Relaxed structures: Fm-3m HfN(100) on Im-3m Nb(110)

3 cells of HfN(100) on 4 of Nb(110), with [011] along [001]; the film is strained by +3.2% and −2.7% in the plane and +0.1% along its normal. The learned potential PET-MAD placed the film on the substrate, for up to three pairs of terminations. DFT then relaxed up to 6 Å on each side of the interface, with the rest of the substrate held and the rest of the film rigid, and the same atoms of each slab alone.

The interface (18 Hf, 18 N and 20 Nb atoms), relaxed in r2SCAN+rVV10:
56
Lattice="1.9019 2.6897 0 -7.6077 5.3795 0 0 0 38.4" pbc="T T F"
Nb -0.954 2.686 7.626
Nb 1.899 2.686 7.626
Nb -4.757 5.376 7.626
Nb -1.904 5.376 7.626
Nb 0.949 1.343 9.851
Nb -2.855 4.033 9.851
Nb -0.002 4.033 9.851
Nb -3.806 6.723 9.851
Nb 0 0 12.198
Nb -3.804 2.69 12.198
Nb -0.951 2.69 12.198
Nb -4.755 5.38 12.198
Nb -5.704 4.037 14.293
Nb -0.002 4.032 14.475
Nb 0.839 1.424 14.591
Nb -2.741 3.955 14.59
Nb -4.75 5.382 16.317
Nb -4.128 2.921 17.298
Nb -7.276 5.148 17.298
Nb -1.896 1.348 17.358
Hf -4.751 5.38 19.325
Hf 0.31 1.803 19.456
N -4.424 3.132 19.518
Hf -2.202 3.579 19.455
N -6.979 4.939 19.518
N -1.897 1.346 19.573
N -4.75 5.38 21.642
N 0.326 1.791 21.71
Hf -4.438 3.142 21.743
N -2.219 3.59 21.71
Hf -6.965 4.929 21.743
Hf -1.897 1.346 21.767
N -1.898 1.345 24.003
Hf 0.33 1.787 23.99
N -4.434 3.139 23.991
Hf -2.224 3.593 23.99
N -6.969 4.931 23.991
Hf -4.751 5.38 23.978
Hf -1.898 1.344 26.227
N 0.321 1.793 26.227
Hf -4.434 3.138 26.227
N -2.215 3.586 26.227
Hf -6.97 4.931 26.227
N -4.751 5.379 26.227
N -1.897 1.344 28.499
Hf 0.321 1.792 28.474
N -4.433 3.137 28.499
Hf -2.215 3.585 28.474
N -6.968 4.93 28.499
Hf -4.751 5.379 28.474
Hf -1.896 1.344 30.633
Hf -4.432 3.137 30.633
Hf -6.968 4.93 30.633
N 0.322 1.792 30.824
N -2.214 3.585 30.824
N -4.749 5.378 30.824

The strained slab of Fm-3m HfN(100) alone (18 Hf and 18 N atoms), relaxed in r2SCAN+rVV10:
36
Lattice="1.9019 2.6897 0 -7.6077 5.3795 0 0 0 25.6" pbc="T T F"
N -1.66 1.686 7.127
N -4.196 3.479 7.127
N -6.731 5.272 7.127
Hf 0.559 2.134 7.304
Hf -1.977 3.928 7.304
Hf -4.513 5.721 7.304
N 0.559 2.135 9.394
N -1.977 3.928 9.394
N -4.513 5.721 9.394
Hf -1.66 1.686 9.489
Hf -4.195 3.479 9.489
Hf -6.732 5.273 9.489
Hf 0.56 2.135 11.632
Hf -1.976 3.928 11.632
Hf -4.512 5.721 11.632
N -1.659 1.687 11.736
N -4.195 3.48 11.736
N -6.731 5.273 11.736
Hf -1.659 1.687 13.922
N 0.56 2.135 13.922
Hf -4.195 3.48 13.922
N -1.976 3.928 13.922
Hf -6.731 5.273 13.922
N -4.512 5.721 13.922
N -1.658 1.686 16.194
Hf 0.56 2.135 16.169
N -4.194 3.479 16.194
Hf -1.976 3.928 16.169
N -6.729 5.272 16.194
Hf -4.512 5.721 16.169
Hf -1.657 1.686 18.328
Hf -4.193 3.48 18.328
Hf -6.729 5.273 18.328
N 0.561 2.135 18.519
N -1.975 3.928 18.519
N -4.51 5.721 18.519
